Relaxed structures from a DFT study of interstitial H in amorphous In-Zn oxide (In:Zn = 5:1)

They can include metastable forms and reference structures, such as a clean host or a free molecule. Learned potentials proposed many of the starting structures, and made any amorphous part.

A periodic cell (HIn60O102Zn12, charge +1), relaxed in r2SCAN:
175
Lattice="13.2354 0 0 0 13.2354 0 0 0 13.2354" pbc="T T T"
O 10.956 2.988 0.091
O 3.382 4.322 0.132
Zn -0.001 6.337 0.337
In 6.823 6.239 0.413
O 0.754 11.701 0.432
In 7.582 13.152 0.61
O 8.324 1.874 0.683
In 12.91 3.051 0.762
O 4.835 6.916 0.843
O 9.028 8.576 0.865
O 11.27 10.498 0.881
O 6.672 4.169 1.123
In 4.048 8.895 1.099
O 5.561 12.88 1.13
O 0.18 1.026 1.236
O 11.19 6.241 1.157
O 1.59 6.333 1.316
In 11.13 8.458 1.281
Zn 4.866 3.555 1.354
In 12.132 12.384 1.409
O 3.474 2.091 1.514
O 3.902 10.925 1.622
O 1.65 9.39 1.716
O 6.297 9.408 1.782
Zn 2.43 4.707 1.857
In 1.888 11.408 2.196
O 10.605 0.159 2.355
O 0.961 3.594 2.38
In 7.816 2.981 2.452
O 7.026 6.693 2.549
O 7.804 12.11 2.453
In 8.072 8.547 2.67
In 4.473 0.777 2.789
In 1.626 1.621 2.799
O 11.499 3.608 2.78
O 4.139 4.707 2.835
In 5.842 11.219 2.779
In 1.338 7.625 2.859
In 10.516 5.542 2.987
O 12.392 8.124 3.034
In 4.989 6.541 3.061
O 2.61 13.046 3.092
O 3.525 8.006 3.163
O 13.206 11.783 3.247
O 5.934 2.327 3.383
O 8.768 4.526 3.462
In 10.829 1.814 3.601
In 9.501 12.232 3.681
O 9.515 7.349 3.76
O 8.71 1.643 3.871
O 13.038 1.679 4.035
O 10.497 10.451 3.996
In 12.562 9.974 4.156
O 3.143 2.087 4.327
In 13.039 3.891 4.28
O 0.977 5.848 4.336
O 7.763 9.727 4.347
O 5.446 12.823 4.308
Zn 4.392 3.527 4.365
O 5.014 10.146 4.529
In 7.914 6.06 4.6
O 1.156 8.778 4.68
In 6.965 0.993 4.782
O 11.459 5.41 4.889
In 3.177 9.172 4.948
O 5.916 6.691 5.026
H 7.565 11.514 4.983
O 10.774 0.214 5.149
In 12.876 13.091 5.051
In 12.687 7.08 5.213
In 9.6 9.109 5.364
O 8.014 12.296 5.378
In 6.313 8.734 5.608
O 3.832 4.783 5.714
O 11.642 8.716 5.854
O 13.046 11.147 5.925
Zn 4.959 11.566 5.947
Zn 2.328 1.946 6.034
O 11.254 2.966 6.15
O 8.236 7.725 6.136
O 0.903 3.473 6.151
In 1.879 5.347 6.218
O 1.245 0.384 6.291
Zn 10.198 4.576 6.277
O 6.484 2.238 6.374
O 8.191 4.929 6.395
O 4.129 8.111 6.498
O 3.163 10.695 6.508
In 10.248 1.266 6.936
In 4.837 6.12 6.936
O 0.263 6.474 7.061
O 6.583 10.104 7.084
In 1.546 11.808 7.133
O 9.81 10.336 7.296
In 11.967 10.074 7.449
In 7.945 11.625 7.501
O 5.602 12.523 7.554
In 5.284 1.294 7.75
O 3.36 1.985 7.736
In 12.834 2.836 7.737
In 7.263 3.617 7.844
O 12.083 0.877 7.902
O 10.318 5.736 7.903
In 8.374 6.645 7.88
O 8.878 0.139 7.996
O 2.885 5.727 8.046
Zn 3.665 9.312 7.951
O 9.235 2.846 8.223
O 6.205 7.15 8.217
O 5.317 4.487 8.447
In 12.129 6.395 8.614
O 0.018 11.31 8.56
O 11.543 8.547 8.912
Zn 6.671 9.133 8.853
O 2.78 12.275 8.937
In 3.327 3.82 9.047
O 1.238 2.825 9.147
Zn 4.759 11.805 9.234
O 6.592 1.909 9.284
O 12.145 4.196 9.293
O 7.915 5.143 9.356
O 8.4 8.08 9.438
O 2.315 9.018 9.367
In 9.687 9.752 9.429
O 4.928 9.874 9.352
O 7.799 10.824 9.501
In 2.22 0.983 9.561
In 9.951 4.305 9.649
In 2.172 6.913 9.622
In 8.657 1.357 9.728
In 11.902 13.007 9.695
In 5.987 5.945 9.975
In 1.408 10.982 10.132
O 0.18 6.76 10.225
O 10.656 11.435 10.225
O 10.686 1.306 10.382
O 3.724 2.183 10.405
O 4.203 7.06 10.52
O 0.623 13.139 10.545
O 2.4 5.008 10.692
In 0.506 4.035 10.844
Zn 5.563 1.281 10.887
O 10.589 6.027 10.883
O 5.449 12.551 10.923
In 12.171 8.313 10.99
Zn 7.38 11.978 10.962
In 3.975 9.142 11.074
O 8.919 3.124 11.178
O 13.188 10.084 11.288
In 8.919 7.229 11.381
O 10.18 8.985 11.478
O 8.098 0.46 11.6
O 2.716 10.759 11.762
O 5.86 5.156 11.868
O 7.052 7.767 12.091
O 1.07 2.472 12.256
In 10.431 11.064 12.296
O 2.973 0.301 12.398
In 10.015 1.422 12.401
In 7.236 3.472 12.39
In 3.699 6.087 12.398
O 5.56 2.227 12.537
In 0.895 0.297 12.596
In 3.339 2.372 12.562
O 12.806 4.762 12.593
O 2.819 8.147 12.622
O 5.228 10.011 12.558
O 8.24 11.315 12.692
O 11.293 12.978 12.732
In 10.612 4.947 12.77
O 8.603 5.509 12.765
In 4.288 11.966 12.798
O 12.707 8.099 13.05
In 1.102 9.608 12.953
In 7.235 9.555 13.117

A periodic cell (HIn60O102Zn12, charge +1), relaxed in HSE06:
175
Lattice="13.2354 0 0 0 13.2354 0 0 0 13.2354" pbc="T T T"
O 10.959 2.995 0.082
O 3.381 4.346 0.102
Zn 13.228 6.33 0.343
In 6.848 6.248 0.423
O 0.754 11.702 0.419
In 7.593 13.135 0.628
O 8.324 1.844 0.699
In 12.918 3.029 0.718
O 4.86 6.93 0.84
O 9.056 8.62 0.916
O 11.294 10.489 0.862
O 6.684 4.17 1.099
In 4.068 8.903 1.095
O 5.574 12.874 1.124
O 0.181 1.019 1.207
O 11.183 6.233 1.178
Zn 4.866 3.591 1.344
In 11.15 8.459 1.282
O 1.563 6.346 1.351
In 12.132 12.377 1.39
O 3.481 2.13 1.505
O 3.908 10.921 1.62
O 1.653 9.402 1.707
Zn 2.417 4.712 1.832
O 6.311 9.425 1.802
In 1.891 11.413 2.174
O 0.938 3.586 2.346
O 10.642 0.115 2.414
In 7.807 2.98 2.44
O 7.022 6.709 2.544
O 7.811 12.101 2.467
In 8.079 8.541 2.691
In 4.476 0.795 2.751
In 1.619 1.629 2.782
O 11.466 3.591 2.821
O 4.137 4.741 2.818
In 5.839 11.23 2.778
In 1.342 7.652 2.865
In 10.492 5.52 2.994
O 12.399 8.144 3.039
O 2.618 13.069 3.017
In 4.998 6.562 3.059
O 3.54 8.022 3.156
O 13.219 11.766 3.236
O 5.933 2.323 3.356
O 8.726 4.542 3.438
In 10.819 1.793 3.609
In 9.502 12.207 3.699
O 9.504 7.327 3.781
O 8.702 1.651 3.855
O 13.042 1.676 4.024
O 10.506 10.449 4.036
In 12.569 9.971 4.165
O 3.113 2.093 4.316
Zn 4.325 3.555 4.342
In 13.033 3.886 4.262
O 0.953 5.841 4.347
O 5.444 12.843 4.276
O 7.787 9.707 4.366
O 5.03 10.158 4.541
In 7.911 6.061 4.613
O 1.185 8.791 4.668
In 6.962 1.006 4.758
O 11.446 5.398 4.885
In 3.2 9.171 4.948
O 5.928 6.713 5.02
H 7.56 11.526 4.994
In 12.871 13.076 5.013
O 10.783 0.232 5.174
In 12.668 7.06 5.208
In 9.614 9.086 5.376
O 8.009 12.304 5.381
In 6.332 8.75 5.622
O 3.804 4.834 5.691
O 11.654 8.702 5.858
O 13.023 11.148 5.919
Zn 4.93 11.6 5.925
Zn 2.29 1.936 6.026
O 0.878 3.474 6.149
O 11.248 2.96 6.219
In 1.85 5.341 6.225
O 8.247 7.721 6.157
O 1.234 0.35 6.253
Zn 10.205 4.579 6.3
O 6.497 2.222 6.369
O 8.193 4.928 6.397
O 4.15 8.126 6.495
O 3.148 10.694 6.5
In 4.821 6.132 6.923
In 10.274 1.249 6.976
O 0.229 6.454 7.055
O 6.631 10.104 7.097
In 1.529 11.794 7.117
O 9.832 10.325 7.311
In 11.975 10.061 7.449
In 7.99 11.612 7.501
O 5.556 12.534 7.539
In 5.277 1.3 7.727
O 3.359 1.993 7.718
In 12.819 2.847 7.753
In 7.264 3.608 7.831
O 10.311 5.736 7.931
In 8.366 6.638 7.889
O 8.887 0.133 8.009
O 12.09 0.885 7.968
O 2.872 5.729 8.036
Zn 3.67 9.317 7.952
O 9.221 2.838 8.248
O 6.197 7.132 8.212
O 5.297 4.476 8.426
O 0.052 11.26 8.546
In 12.123 6.393 8.624
O 11.542 8.547 8.918
Zn 6.688 9.142 8.859
O 2.756 12.287 8.928
In 3.312 3.81 9.033
O 1.227 2.814 9.136
Zn 4.745 11.806 9.222
O 6.575 1.9 9.261
O 12.146 4.196 9.31
O 7.893 5.127 9.336
O 8.405 8.072 9.446
O 2.34 8.997 9.378
In 9.702 9.743 9.44
O 4.936 9.873 9.358
In 2.197 0.983 9.536
O 7.835 10.829 9.503
In 2.175 6.902 9.624
In 8.637 1.358 9.735
In 9.934 4.302 9.655
In 11.89 13.021 9.75
In 5.966 5.916 9.94
In 1.425 10.974 10.122
O 0.178 6.786 10.209
O 10.703 11.405 10.251
O 10.653 1.295 10.41
O 3.691 2.167 10.394
O 4.203 7.053 10.525
O 0.622 13.135 10.563
O 2.387 4.995 10.657
In 0.511 4.026 10.839
Zn 5.553 1.273 10.875
O 10.565 5.994 10.892
O 5.438 12.543 10.918
In 12.186 8.334 10.987
Zn 7.367 11.974 10.963
In 3.981 9.142 11.073
O 8.891 3.128 11.184
O 0.01 10.055 11.283
In 8.927 7.228 11.381
O 10.19 8.973 11.478
O 8.075 0.46 11.59
O 2.734 10.763 11.75
O 5.882 5.193 11.852
O 7.101 7.785 12.143
O 1.084 2.466 12.243
In 10.4 11.06 12.315
In 9.979 1.437 12.412
In 7.218 3.5 12.369
In 3.75 6.106 12.399
O 3.013 0.308 12.453
O 5.55 2.27 12.493
In 0.957 0.288 12.602
In 3.351 2.386 12.552
O 12.812 4.753 12.586
O 2.848 8.154 12.633
O 5.237 10.001 12.562
O 8.227 11.314 12.702
In 10.617 4.953 12.784
O 8.618 5.525 12.777
In 4.306 11.953 12.794
O 11.193 12.973 12.777
O 12.707 8.094 13.044
In 1.121 9.597 12.952
In 7.243 9.561 13.153

A periodic cell (HIn60O102Zn12, net moment 1 μB), relaxed in r2SCAN:
175
Lattice="13.2354 0 0 0 13.2354 0 0 0 13.2354" pbc="T T T"
O 10.925 2.993 0.132
O 3.366 4.311 0.153
Zn 13.224 6.326 0.341
In 6.794 6.234 0.415
O 0.739 11.687 0.488
In 7.585 13.132 0.62
O 8.303 1.869 0.688
In 12.885 3.046 0.787
O 9.018 8.543 0.837
O 4.808 6.907 0.854
O 11.274 10.461 0.879
O 6.65 4.162 1.129
In 4.042 8.897 1.107
O 5.561 12.888 1.137
O 11.184 6.22 1.171
O 0.146 1.018 1.271
O 1.577 6.319 1.324
In 11.12 8.431 1.289
Zn 4.847 3.557 1.377
O 3.466 2.077 1.537
In 12.084 12.352 1.464
O 3.896 10.93 1.598
O 1.638 9.35 1.717
O 6.28 9.396 1.776
Zn 2.418 4.702 1.885
In 1.886 11.356 2.249
O 10.531 0.061 2.429
O 0.943 3.596 2.39
O 7.813 12.06 2.427
In 7.802 2.989 2.461
O 6.998 6.68 2.549
In 8.069 8.515 2.646
In 4.506 0.768 2.796
In 1.619 1.636 2.816
O 11.485 3.583 2.806
In 5.901 11.203 2.84
O 4.126 4.702 2.863
In 1.331 7.602 2.88
In 10.514 5.524 3.007
O 12.382 8.113 3.035
In 4.967 6.546 3.082
O 2.615 13.06 3.076
O 3.508 8.013 3.178
O 13.185 11.768 3.267
O 5.926 2.334 3.415
O 8.744 4.552 3.453
In 10.812 1.759 3.583
O 9.517 7.332 3.757
In 9.371 12.2 3.843
O 8.712 1.717 3.868
O 13.044 1.67 4.048
O 10.494 10.459 4.032
H 2.578 11.135 4.148
In 12.548 9.953 4.176
O 3.121 2.097 4.344
In 13.009 3.863 4.315
O 0.962 5.811 4.348
O 7.772 9.676 4.31
O 5.445 12.825 4.309
Zn 4.414 3.51 4.398
O 5.035 10.131 4.532
In 7.906 6.063 4.612
O 1.118 8.704 4.724
In 6.992 1.004 4.844
O 11.448 5.397 4.914
In 3.139 9.25 4.933
O 5.91 6.69 5.038
In 12.885 13.071 5.061
O 10.821 0.226 5.174
In 12.689 7.064 5.236
In 9.592 9.096 5.356
O 8.104 12.598 5.507
In 6.322 8.742 5.594
O 3.828 4.774 5.733
O 11.63 8.692 5.87
O 13.069 11.12 5.938
Zn 5.054 11.553 5.96
Zn 2.309 1.945 6.053
O 8.231 7.723 6.147
O 11.235 2.96 6.206
O 0.886 3.461 6.182
In 1.871 5.331 6.23
O 1.256 0.362 6.291
Zn 10.176 4.561 6.302
O 6.408 2.31 6.383
O 8.178 4.934 6.412
O 4.077 8.112 6.471
O 3.205 10.709 6.569
In 10.223 1.218 6.942
In 4.815 6.14 6.943
O 0.25 6.446 7.086
O 6.557 10.135 7.057
In 1.559 11.798 7.153
O 9.811 10.333 7.284
In 7.959 11.682 7.392
In 11.962 10.069 7.451
O 5.593 12.55 7.583
In 5.255 1.313 7.76
O 3.329 1.998 7.76
In 12.802 2.836 7.765
O 12.079 0.875 7.929
In 7.234 3.629 7.866
O 10.297 5.736 7.923
In 8.356 6.655 7.895
Zn 3.664 9.291 7.955
O 2.865 5.725 8.061
O 9.02 0.062 8.16
O 9.2 2.842 8.238
O 6.183 7.171 8.222
O 5.295 4.506 8.477
In 12.108 6.395 8.631
O 0.016 11.302 8.568
Zn 6.669 9.182 8.831
O 11.527 8.549 8.918
O 2.764 12.288 8.97
In 3.31 3.823 9.068
O 1.212 2.823 9.177
Zn 4.751 11.809 9.238
O 6.58 1.905 9.298
O 12.123 4.2 9.32
O 7.894 5.16 9.374
O 8.385 8.1 9.442
O 2.303 9.015 9.378
In 9.66 9.787 9.415
O 4.914 9.875 9.357
O 7.783 10.857 9.444
In 2.19 0.983 9.6
In 2.148 6.913 9.632
In 9.928 4.305 9.659
In 11.866 13.023 9.712
In 8.659 1.367 9.761
In 5.969 5.971 9.991
In 1.387 10.988 10.15
O 0.159 6.769 10.239
O 10.663 11.429 10.255
O 10.702 1.345 10.441
O 3.703 2.184 10.425
O 4.178 7.057 10.529
O 0.591 13.134 10.582
O 2.373 5.009 10.714
Zn 5.549 1.27 10.896
In 0.484 4.019 10.866
O 10.566 6.027 10.897
Zn 7.377 11.978 10.935
O 5.437 12.544 10.939
In 12.148 8.326 10.993
In 3.951 9.142 11.076
O 8.897 3.135 11.197
O 13.171 10.088 11.309
In 8.902 7.241 11.387
O 10.158 8.991 11.469
O 8.089 0.45 11.617
O 2.693 10.756 11.778
O 5.834 5.153 11.877
O 7.022 7.758 12.083
O 1.051 2.459 12.286
In 10.414 11.051 12.316
O 2.948 0.293 12.415
In 9.998 1.418 12.44
In 7.209 3.466 12.399
In 3.669 6.082 12.412
O 5.535 2.223 12.543
O 5.211 10.002 12.549
In 0.869 0.275 12.639
In 3.32 2.36 12.58
O 12.781 4.749 12.605
O 2.801 8.14 12.624
O 8.225 11.296 12.671
In 10.585 4.944 12.781
O 8.58 5.515 12.775
In 4.276 11.96 12.824
O 11.258 12.966 12.788
O 12.691 8.081 13.047
In 1.084 9.604 12.968
In 7.21 9.549 13.113

A periodic cell (HIn60O102Zn12, net moment 1 μB), relaxed in HSE06:
175
Lattice="13.2354 0 0 0 13.2354 0 0 0 13.2354" pbc="T T T"
O 10.939 2.986 0.108
O 3.388 4.296 0.167
Zn 13.207 6.325 0.35
In 6.797 6.207 0.409
O 0.703 11.718 0.425
In 7.597 13.102 0.592
O 8.312 1.828 0.684
In 12.888 3.026 0.776
O 4.83 6.928 0.86
O 9.05 8.595 0.892
O 11.27 10.482 0.864
O 5.586 12.876 1.004
O 6.659 4.131 1.121
In 4.153 8.969 1.101
O 11.16 6.23 1.189
O 0.229 1.018 1.283
O 1.559 6.341 1.34
In 11.152 8.455 1.282
Zn 4.851 3.525 1.398
O 3.681 10.972 1.429
In 12.084 12.365 1.419
O 3.482 1.967 1.541
O 1.408 9.385 1.76
O 6.286 9.463 1.829
Zn 2.417 4.737 1.873
In 1.799 11.357 2.172
In 7.817 2.951 2.444
O 0.942 3.616 2.363
O 7.919 12.121 2.44
O 10.656 0.088 2.508
O 6.977 6.651 2.539
In 4.657 0.642 2.636
In 8.075 8.423 2.649
In 1.674 1.695 2.798
O 11.493 3.591 2.817
O 4.129 4.694 2.86
In 1.309 7.632 2.872
In 10.501 5.516 3.013
In 4.949 6.546 3.064
O 3.51 8.044 3.142
O 12.341 8.096 3.075
In 6.315 11.065 3.237
O 13.209 11.745 3.25
O 2.636 12.973 3.239
O 5.94 2.263 3.356
O 8.729 4.54 3.424
In 10.827 1.805 3.628
O 9.471 7.296 3.811
O 8.727 1.707 3.88
In 9.467 12.259 3.871
O 13.078 1.69 4.051
O 10.47 10.452 4.068
In 12.529 9.941 4.175
H 2.525 12.997 4.212
O 3.071 2.085 4.349
In 13.034 3.88 4.296
O 7.697 9.633 4.284
O 5.475 12.785 4.255
Zn 4.364 3.476 4.381
O 0.958 5.815 4.37
In 7.879 6.012 4.62
O 5.005 10.079 4.622
O 1.14 8.743 4.701
In 7 0.986 4.839
O 11.443 5.383 4.904
O 5.896 6.658 5.025
In 3.158 9.119 4.986
In 12.879 13.06 4.996
O 10.84 0.261 5.213
In 12.669 7.049 5.232
In 9.581 9.075 5.362
O 8.053 12.505 5.441
O 3.794 4.758 5.732
In 6.298 8.668 5.68
O 1.514 0.13 5.885
O 11.62 8.675 5.87
O 12.994 11.133 5.924
Zn 2.254 1.934 6.069
Zn 5.006 11.457 6.074
O 0.867 3.443 6.199
O 8.213 7.731 6.166
O 11.242 2.974 6.262
Zn 10.185 4.579 6.324
In 1.847 5.311 6.25
O 6.401 2.286 6.365
O 8.174 4.929 6.417
O 4.097 8.046 6.519
O 3.133 10.62 6.545
In 10.293 1.238 6.996
In 4.803 6.073 6.952
O 0.215 6.42 7.076
O 6.556 10.138 7.059
In 1.525 11.764 7.123
O 9.799 10.308 7.282
In 11.941 10.056 7.443
In 7.996 11.663 7.371
O 5.538 12.559 7.585
In 5.223 1.318 7.735
O 3.289 1.972 7.758
In 12.795 2.885 7.811
O 12.187 0.871 7.92
In 7.235 3.604 7.854
O 10.283 5.747 7.948
In 8.34 6.647 7.909
Zn 3.633 9.253 7.98
O 9.019 0.076 8.106
O 2.839 5.697 8.079
O 6.174 7.131 8.209
O 9.199 2.843 8.255
O 5.272 4.471 8.472
O 0.028 11.267 8.54
In 12.098 6.402 8.637
O 11.517 8.553 8.921
Zn 6.674 9.199 8.852
O 2.717 12.291 8.928
In 3.279 3.804 9.076
O 1.205 2.819 9.207
Zn 4.71 11.802 9.236
O 6.567 1.886 9.256
O 12.113 4.212 9.348
O 7.868 5.136 9.357
O 2.301 8.97 9.4
In 9.664 9.773 9.424
O 4.904 9.862 9.362
O 7.811 10.864 9.423
O 8.37 8.095 9.455
In 2.187 0.973 9.629
In 8.641 1.351 9.735
In 9.903 4.31 9.675
In 2.145 6.884 9.658
In 11.876 13.023 9.711
In 5.944 5.929 9.968
In 1.386 10.968 10.126
O 0.146 6.779 10.231
O 10.701 11.409 10.248
O 10.681 1.319 10.403
O 3.697 2.183 10.412
O 4.178 7.042 10.56
O 0.582 13.127 10.581
O 2.367 5.005 10.738
Zn 5.559 1.26 10.881
In 0.481 4.027 10.885
O 10.535 6.004 10.915
Zn 7.357 11.967 10.921
O 5.423 12.532 10.918
In 12.152 8.338 10.992
In 3.959 9.127 11.086
O 8.877 3.118 11.193
O 13.218 10.054 11.306
In 8.903 7.243 11.4
O 10.161 8.989 11.468
O 8.075 0.445 11.573
O 2.711 10.751 11.72
O 5.849 5.169 11.874
O 7.074 7.779 12.166
O 1.057 2.466 12.29
In 10.403 11.061 12.307
O 2.956 0.309 12.363
In 9.973 1.441 12.403
In 7.204 3.47 12.392
In 3.694 6.088 12.441
O 5.528 2.248 12.508
In 0.901 0.298 12.619
In 3.338 2.365 12.563
O 12.78 4.742 12.62
O 5.232 9.979 12.56
O 2.837 8.169 12.68
O 8.227 11.296 12.662
In 10.586 4.947 12.802
O 8.585 5.506 12.787
In 4.266 11.948 12.778
O 11.181 12.984 12.806
O 12.683 8.078 13.037
In 1.124 9.579 12.958
In 7.23 9.571 13.165

A periodic cell (HIn60O102Zn12, charge -1), relaxed in r2SCAN:
175
Lattice="13.2354 0 0 0 13.2354 0 0 0 13.2354" pbc="T T T"
O 10.919 3.01 0.12
O 3.369 4.356 0.127
Zn 13.232 6.34 0.338
In 6.799 6.258 0.416
O 0.759 11.684 0.542
In 7.59 13.136 0.63
O 8.309 1.873 0.692
In 12.88 3.056 0.771
O 9.017 8.546 0.835
O 4.811 6.929 0.853
O 11.272 10.463 0.868
O 6.668 4.184 1.122
In 3.993 8.895 1.124
O 5.561 12.914 1.107
O 11.187 6.22 1.168
O 0.092 1.032 1.251
O 1.571 6.314 1.338
In 11.119 8.438 1.286
Zn 4.861 3.614 1.368
O 3.506 2.168 1.505
In 12.087 12.347 1.469
O 3.921 10.926 1.608
O 1.681 9.313 1.697
O 6.29 9.399 1.788
Zn 2.423 4.693 1.873
O 10.508 0.039 2.428
O 0.933 3.597 2.37
In 1.916 11.312 2.373
O 7.785 12.072 2.444
In 7.804 2.998 2.462
O 7.001 6.691 2.55
In 4.494 0.801 2.749
In 8.076 8.527 2.651
In 1.603 1.649 2.795
O 11.475 3.58 2.813
In 5.863 11.208 2.838
O 2.62 13.14 2.824
O 4.127 4.727 2.865
In 1.325 7.587 2.899
In 10.524 5.53 3.01
O 12.383 8.133 3.001
In 4.97 6.568 3.089
O 3.5 8.009 3.2
O 13.146 11.768 3.281
O 5.932 2.345 3.406
O 8.746 4.564 3.445
In 10.806 1.742 3.565
O 9.523 7.333 3.751
In 9.363 12.171 3.848
O 8.711 1.732 3.874
O 13.03 1.664 4.043
O 10.513 10.452 4.051
H 2.304 10.765 4.133
In 12.568 9.925 4.194
O 3.113 2.099 4.332
In 12.999 3.845 4.328
O 7.804 9.677 4.323
O 5.409 12.848 4.292
Zn 4.407 3.509 4.381
O 0.951 5.741 4.359
O 5.058 10.14 4.549
In 7.912 6.069 4.611
In 6.981 0.995 4.821
O 1.061 8.559 4.795
O 11.443 5.403 4.923
In 3.102 9.297 4.933
O 5.92 6.696 5.04
In 12.878 13.051 5.051
O 10.817 0.223 5.176
In 12.717 7.043 5.285
In 9.603 9.084 5.365
O 8.091 12.592 5.5
In 6.32 8.758 5.588
O 3.843 4.764 5.737
O 11.622 8.668 5.895
O 13.081 11.098 5.948
Zn 5.029 11.569 5.945
Zn 2.32 1.928 6.048
O 8.236 7.712 6.146
O 1.27 0.337 6.248
O 11.25 2.966 6.222
O 0.895 3.431 6.197
In 1.881 5.3 6.227
Zn 10.182 4.564 6.304
O 6.418 2.296 6.377
O 8.185 4.927 6.408
O 4.072 8.12 6.459
O 3.239 10.72 6.633
In 10.234 1.219 6.942
In 4.814 6.155 6.929
O 0.249 6.381 7.128
O 6.593 10.11 7.08
In 1.577 11.798 7.154
O 9.819 10.339 7.291
In 7.954 11.682 7.391
In 11.968 10.068 7.457
O 5.606 12.543 7.574
In 5.258 1.305 7.752
O 3.335 1.993 7.757
In 12.814 2.829 7.78
O 12.088 0.868 7.935
In 7.236 3.622 7.854
O 10.298 5.731 7.931
In 8.354 6.65 7.894
Zn 3.68 9.285 7.958
O 2.877 5.729 8.05
O 9.025 0.059 8.152
O 9.204 2.836 8.235
O 6.186 7.166 8.22
O 5.3 4.502 8.466
O 0.024 11.312 8.573
In 12.1 6.385 8.665
Zn 6.678 9.178 8.843
O 11.532 8.553 8.926
In 3.312 3.82 9.048
O 2.766 12.305 8.992
O 1.219 2.801 9.193
Zn 4.751 11.805 9.228
O 6.589 1.899 9.285
O 12.126 4.19 9.337
O 7.894 5.151 9.369
O 8.392 8.099 9.439
O 2.306 9.02 9.383
In 9.662 9.794 9.413
O 4.924 9.873 9.368
O 7.79 10.862 9.457
In 2.147 6.915 9.619
In 2.208 0.978 9.682
In 9.927 4.298 9.658
In 11.879 13.023 9.725
In 8.664 1.358 9.757
In 5.965 5.962 9.978
In 1.394 10.992 10.153
O 0.164 6.787 10.251
O 10.669 11.432 10.257
O 10.705 1.345 10.44
O 3.729 2.214 10.423
O 4.183 7.062 10.512
O 0.588 13.13 10.622
O 2.372 5.012 10.687
Zn 5.564 1.268 10.89
In 0.499 4.012 10.871
O 10.565 6.032 10.884
Zn 7.366 11.979 10.943
O 5.435 12.547 10.929
In 12.157 8.349 10.997
In 3.949 9.15 11.079
O 8.901 3.135 11.192
O 13.171 10.111 11.317
In 8.903 7.253 11.385
O 10.157 8.999 11.467
O 8.092 0.452 11.613
O 2.689 10.766 11.79
O 5.847 5.173 11.875
O 7.026 7.773 12.082
O 1.072 2.463 12.29
In 10.398 11.059 12.318
O 2.968 0.316 12.352
In 9.995 1.424 12.44
In 7.219 3.489 12.391
In 3.673 6.116 12.401
O 5.559 2.241 12.519
O 5.207 10.013 12.547
In 3.348 2.392 12.579
O 12.787 4.761 12.597
O 2.794 8.139 12.603
In 0.906 0.262 12.684
O 8.216 11.302 12.681
In 10.592 4.961 12.773
O 8.585 5.529 12.766
In 4.267 11.964 12.839
O 11.224 12.964 12.8
O 12.688 8.091 13.042
In 1.071 9.64 12.99
In 7.193 9.558 13.124
